Relaxed point defects in CaMgTi2O6 (R3)

Each is one defect in a periodic cell, named by the atoms that it adds and removes. Nearby atoms may have rearranged, and its site needn't be the most stable one. Unless it was free, the lattice is the bulk crystal's, which may come from another functional.

One interstitial Mg atom (Ca8Mg9O48Ti16, charge +2), loosely relaxed in r2SCAN:
81
Lattice="-5.1827 -8.9766 0 -10.3653 0 0 -5.1827 -2.9922 -9.5198" pbc="T T T"
Ca -15.543 -2.996 -9.509
Ca -15.582 -11.875 -9.443
Ca -13.021 -7.564 -9.442
Ca -18.032 -7.501 -9.442
O -11.387 -10.071 -8.781
O -16.608 -9.997 -8.799
O -14.133 -9.392 -8.796
O -8.932 -9.261 -8.787
O -15.891 -7.549 -8.797
O -13.913 -5.589 -8.789
O -6.316 -4.833 -8.777
O -13.382 -3.058 -8.779
O -8.242 -3.111 -8.79
O -10.84 -7.479 -8.726
O -8.831 -5.657 -8.727
O -11.415 -4.829 -8.724
Ti -12.977 -10.518 -7.882
Ti -18.158 -10.43 -7.881
Ti -15.495 -5.988 -7.88
Ti -10.363 -5.986 -7.461
Ti -10.417 -8.99 -7.373
Ti -7.741 -4.533 -7.375
Ti -12.941 -4.442 -7.373
Ti -15.547 -8.981 -7.329
O -14.605 -10.446 -6.557
O -9.42 -10.405 -6.588
O -17.287 -9.061 -6.555
O -12.121 -9.087 -6.568
O -14.749 -7.433 -6.555
O -6.801 -5.958 -6.571
O -14.664 -4.595 -6.586
O -7.012 -2.961 -6.589
O -12.171 -2.918 -6.569
O -9.635 -7.439 -6.445
O -11.985 -5.894 -6.446
O -9.474 -4.631 -6.442
Mg -5.183 -2.993 -5.752
Mg -12.945 -7.487 -5.532
Mg -7.772 -7.471 -5.533
Mg -10.374 -3 -5.533
Ca -18.13 -10.46 -4.781
Ca -15.536 -6 -4.78
Ca -7.79 -1.505 -4.78
Ca -10.358 -5.986 -4.465
O -6.221 -4.093 -4.103
O -3.708 -3.346 -4.099
O -5.612 -1.542 -4.1
O -13.953 -8.593 -4
O -8.771 -8.594 -3.972
O -11.501 -7.835 -3.984
O -6.309 -7.8 -3.999
O -13.417 -6.061 -3.97
O -8.183 -6.048 -3.986
O -11.398 -4.075 -3.987
O -8.902 -3.31 -3.97
O -10.819 -1.573 -4.001
Ti -15.542 -8.981 -3.106
Ti -10.354 -8.958 -3.052
Ti -12.943 -4.508 -3.05
Ti -7.787 -4.491 -3.049
Ti -5.182 -2.993 -2.962
Ti -12.973 -7.504 -2.558
Ti -7.746 -7.488 -2.56
Ti -10.376 -2.973 -2.558
O -11.998 -8.931 -1.761
O -6.806 -8.921 -1.773
O -14.683 -7.598 -1.771
O -9.52 -7.59 -1.799
O -12.173 -5.915 -1.799
O -6.997 -5.931 -1.76
O -9.398 -4.457 -1.801
O -12.098 -3.098 -1.76
O -9.6 -1.444 -1.773
O -4.247 -4.331 -1.741
O -6.806 -3.135 -1.74
O -4.491 -1.518 -1.742
Mg -10.363 -5.988 -0.816
Mg -5.165 -6 -0.824
Mg -7.793 -1.502 -0.825
Mg -2.582 -1.477 -0.825
Mg -5.18 -2.997 -0.471

One interstitial Mg atom (Ca8Mg9O48Ti16, charge +1, atomic moments summing to 0.9 μB), loosely relaxed in r2SCAN:
81
Lattice="-5.1827 -8.9766 0 -10.3653 0 0 -5.1827 -2.9922 -9.5198" pbc="T T T"
Ca -5.177 -2.993 -9.504
Ca -15.58 -11.872 -9.441
Ca -13.022 -7.566 -9.436
Ca -18.033 -7.506 -9.439
O -11.391 -10.081 -8.786
O -16.609 -9.999 -8.796
O -14.133 -9.392 -8.792
O -8.93 -9.266 -8.794
O -15.896 -7.547 -8.794
O -13.912 -5.593 -8.793
O -6.299 -4.827 -8.785
O -13.392 -3.053 -8.782
O -8.244 -3.11 -8.791
O -10.844 -7.5 -8.744
O -8.806 -5.651 -8.742
O -11.429 -4.813 -8.742
Ti -12.965 -10.524 -7.876
Ti -18.169 -10.44 -7.879
Ti -15.496 -5.973 -7.881
Ti -10.359 -5.985 -7.477
Ti -10.414 -8.965 -7.369
Ti -12.921 -4.459 -7.366
Ti -7.768 -4.544 -7.37
Ti -15.547 -8.981 -7.332
O -14.609 -10.442 -6.552
O -9.416 -10.41 -6.591
O -17.284 -9.06 -6.553
O -12.129 -9.086 -6.566
O -14.749 -7.437 -6.553
O -6.798 -5.963 -6.569
O -14.668 -4.594 -6.589
O -7.008 -2.954 -6.591
O -12.169 -2.913 -6.566
O -9.607 -7.461 -6.441
O -12.018 -5.902 -6.438
O -9.471 -4.595 -6.431
Mg -5.182 -2.994 -5.742
Mg -12.948 -7.49 -5.533
Mg -7.769 -7.473 -5.533
Mg -10.375 -2.994 -5.531
Ca -18.133 -10.461 -4.794
Ca -12.968 -10.48 -4.792
Ca -15.535 -6.001 -4.794
Ca -10.362 -5.984 -4.545
O -6.224 -4.107 -4.108
O -3.698 -3.347 -4.111
O -5.619 -1.534 -4.108
O -13.954 -8.598 -4
O -8.766 -8.604 -3.966
O -11.5 -7.827 -3.981
O -6.307 -7.794 -3.997
O -13.425 -6.061 -3.962
O -8.199 -6.052 -3.979
O -11.386 -4.081 -3.977
O -8.896 -3.298 -3.961
O -10.827 -1.571 -3.997
Ti -15.543 -8.979 -3.103
Ti -10.355 -8.972 -3.057
Ti -12.951 -4.499 -3.053
Ti -7.779 -4.486 -3.053
Ti -5.181 -2.997 -2.949
Ti -12.966 -7.501 -2.558
Ti -7.756 -7.485 -2.557
Ti -10.374 -2.981 -2.555
O -11.997 -8.933 -1.762
O -6.807 -8.92 -1.772
O -14.683 -7.596 -1.772
O -9.517 -7.587 -1.79
O -12.172 -5.922 -1.793
O -6.996 -5.932 -1.76
O -9.403 -4.454 -1.79
O -12.101 -3.098 -1.757
O -9.6 -1.441 -1.773
O -4.238 -4.335 -1.731
O -6.818 -3.137 -1.734
O -4.486 -1.511 -1.735
Mg -10.363 -5.987 -0.811
Mg -5.168 -6.002 -0.813
Mg -7.793 -1.503 -0.814
Mg -2.58 -1.476 -0.814
Mg -5.181 -2.995 -0.463

One interstitial Mg atom (Ca19Mg20O114Ti38), relaxed in r2SCAN:
191
Lattice="7.774 10.4727 4.7599 12.9566 -1.4961 -4.7599 -5.1827 11.9688 -4.7599" pbc="T T T"
Ca 7.776 10.467 -9.496
Ti 5.185 8.943 -7.345
Ti 10.365 8.983 -7.326
Ti 7.764 13.466 -7.32
O 8.554 6.036 -6.525
O 6.155 7.513 -6.539
O 11.318 7.53 -6.538
O 8.638 8.874 -6.535
O 5.951 10.518 -6.549
O 11.134 10.532 -6.532
O 3.535 12.019 -6.535
O 8.726 12.022 -6.533
O 6.036 13.356 -6.538
O 11.222 13.359 -6.524
O 8.551 15.011 -6.52
O 3.459 8.885 -6.44
Mg 7.766 10.472 -5.561
Mg 5.165 14.95 -5.553
Mg 10.376 14.942 -5.552
Mg 5.197 5.979 -5.528
Mg 10.366 5.976 -5.543
Mg 2.581 10.49 -5.528
Mg 12.953 10.48 -5.547
Mg 10.359 17.951 -5.224
Ca 12.937 7.491 -4.779
Ca 10.358 2.974 -4.726
Ca 7.78 7.483 -4.742
Ca -0.011 11.974 -4.74
Ca 5.187 11.979 -4.747
Ca 10.355 11.964 -4.736
Ca 7.717 16.394 -4.686
Ca 13.033 16.441 -4.688
Ca 2.586 7.483 -4.573
O 14.509 4.857 -4.101
O 11.943 0.385 -4.001
O 9.216 1.159 -4.001
O 7.326 2.932 -4
O 12.49 2.923 -3.975
O 4.194 4.861 -3.996
O 9.377 4.875 -3.99
O 6.654 5.672 -3.989
O 11.847 5.683 -3.968
O -0.479 7.4 -3.994
O 4.749 7.407 -4.004
O 9.915 7.402 -3.996
O 1.569 9.39 -4
O 6.777 9.368 -4.011
O 11.953 9.368 -3.999
O 9.237 10.147 -4
O -1.141 10.162 -4.009
O 4.052 10.177 -3.997
O 14.42 10.16 -3.978
O -3.047 11.904 -4
O 2.122 11.906 -3.989
O 7.323 11.882 -4.003
O 12.496 11.901 -4
O -1.009 13.865 -3.998
O 4.157 13.856 -4.001
O 9.348 13.861 -4.004
O 14.531 13.874 -4.003
O 6.608 14.591 -4.007
O 1.451 14.662 -3.99
O 11.818 14.664 -4.007
O 4.747 16.381 -4.003
O 9.896 16.435 -3.984
O 15.149 16.381 -4.008
O 11.908 18.306 -3.982
O 9.284 19.113 -3.982
O 14.413 19.118 -4.008
Ti 10.361 -0.024 -3.095
Ti 2.596 4.473 -3.115
Ti 7.784 4.49 -3.088
Ti 12.949 4.486 -3.052
Ti -0.02 8.978 -3.111
Ti 5.19 8.989 -3.115
Ti 10.368 8.975 -3.094
Ti 15.542 8.978 -3.056
Ti 7.764 13.445 -3.085
Ti -2.597 13.47 -3.096
Ti 2.579 13.475 -3.09
Ti 12.938 13.475 -3.097
Ti 5.196 17.961 -3.094
Ti 15.562 17.957 -3.088
Ti 15.552 5.983 -2.931
Ti 10.365 17.951 -2.721
Ti 7.768 1.499 -2.561
Ti -0.014 5.966 -2.559
Ti 5.201 5.983 -2.561
Ti 10.365 5.984 -2.555
Ti 2.579 10.491 -2.56
Ti 7.776 10.465 -2.566
Ti 12.957 10.476 -2.561
Ti -0.007 14.967 -2.555
Ti 5.179 14.954 -2.56
Ti 10.33 14.965 -2.582
Ti 15.552 14.963 -2.56
Ti 7.792 19.467 -2.58
O 6.039 1.397 -1.766
O 3.365 3.045 -1.781
O 8.542 3.047 -1.77
O 0.949 4.525 -1.775
O 6.145 4.546 -1.757
O 11.328 4.536 -1.76
O -1.732 5.867 -1.757
O 3.445 5.879 -1.816
O 8.641 5.878 -1.762
O 0.775 7.537 -1.811
O 5.966 7.537 -1.777
O 11.134 7.535 -1.762
O 3.547 9.024 -1.815
O 8.732 9.026 -1.771
O 13.904 9.019 -1.765
O 0.851 10.377 -1.774
O 6.041 10.368 -1.782
O 11.226 10.366 -1.773
O 16.397 10.359 -1.762
O 3.351 12.027 -1.757
O 8.543 12.015 -1.774
O 13.726 12.027 -1.778
O 0.949 13.524 -1.765
O 6.129 13.508 -1.765
O 11.311 13.52 -1.787
O 16.504 13.516 -1.77
O 8.606 14.846 -1.777
O 3.451 14.851 -1.771
O 13.82 14.861 -1.776
O 0.773 16.52 -1.763
O 5.958 16.501 -1.775
O 3.551 18 -1.777
O 6.05 19.347 -1.787
O 8.548 21.023 -1.778
O 16.489 4.64 -1.713
O 13.905 5.838 -1.715
O 16.239 7.469 -1.715
O 11.142 16.493 -1.683
O 8.709 18.009 -1.679
Mg 2.592 7.481 -0.931
Mg -0.01 2.987 -0.787
Mg 5.186 2.998 -0.785
Mg 7.777 7.477 -0.786
Mg 12.929 7.473 -0.795
Mg 18.145 7.502 -0.795
Mg 5.171 11.969 -0.784
Mg 10.362 11.972 -0.799
Mg 15.543 11.985 -0.794
Mg 2.606 16.448 -0.794
Mg 7.76 16.442 -0.766
Mg 5.18 20.941 -0.8
Ca 2.588 4.465 -0.022
Ca 7.785 4.496 0.034
Ca 5.2 8.988 -0.021
Ca 10.363 8.985 0.025
Ca 12.96 13.449 0.014
Ca 2.577 13.474 0.033
Ca 7.767 13.454 0.022
Ca 5.167 17.952 0.015
Ca 15.516 9.051 0.07
O 4.079 7.143 0.64
O 2.136 8.941 0.649
O 9.903 13.381 0.75
O 1.452 2.677 0.76
O 4.696 4.428 0.794
O 6.768 6.369 0.783
O 11.972 6.366 0.757
O 9.239 7.161 0.759
O 7.316 8.899 0.759
O 12.511 8.907 0.753
O 17.663 8.885 0.752
O 4.177 10.833 0.791
O 9.347 10.861 0.76
O 14.511 10.912 0.754
O 6.631 11.644 0.762
O 11.806 11.649 0.756
O 4.713 13.376 0.769
O 6.764 15.337 0.772
O 4.055 16.122 0.76
O 9.22 16.117 0.757
O 4.184 19.851 0.757
Ti 5.181 5.986 1.709
Ti 7.766 10.466 1.665
Ti 12.941 10.484 1.672
Ti 5.175 14.946 1.674
Ti 7.772 7.471 2.197
Ti 5.175 11.963 2.205
Ti 10.352 11.967 2.194
O 6.035 7.381 2.996
O 8.542 9.028 2.985
O 6.137 10.523 2.997
O 11.312 10.526 2.984
O 8.628 11.859 2.989
O 5.948 13.511 2.997
